Relaxed crystal structures

LaMg2Sb2 (P-3m1), relaxed in r2SCAN+rVV10:
{"group": "P-3m1", "cell": {"a": 4.672, "c": 7.61}, "sites": [["La", "1a", 0, 0, 0], ["Mg", "2d", "1/3", "2/3", 0.3644], ["Sb", "2d", "1/3", "2/3", 0.7455]]}

SrAl2Ge2 (P-3m1), relaxed in r2SCAN+rVV10:
{"group": "P-3m1", "cell": {"a": 4.215, "c": 7.438}, "sites": [["Sr", "1a", 0, 0, 0], ["Al", "2d", "1/3", "2/3", 0.3759], ["Ge", "2d", "1/3", "2/3", 0.7274]]}
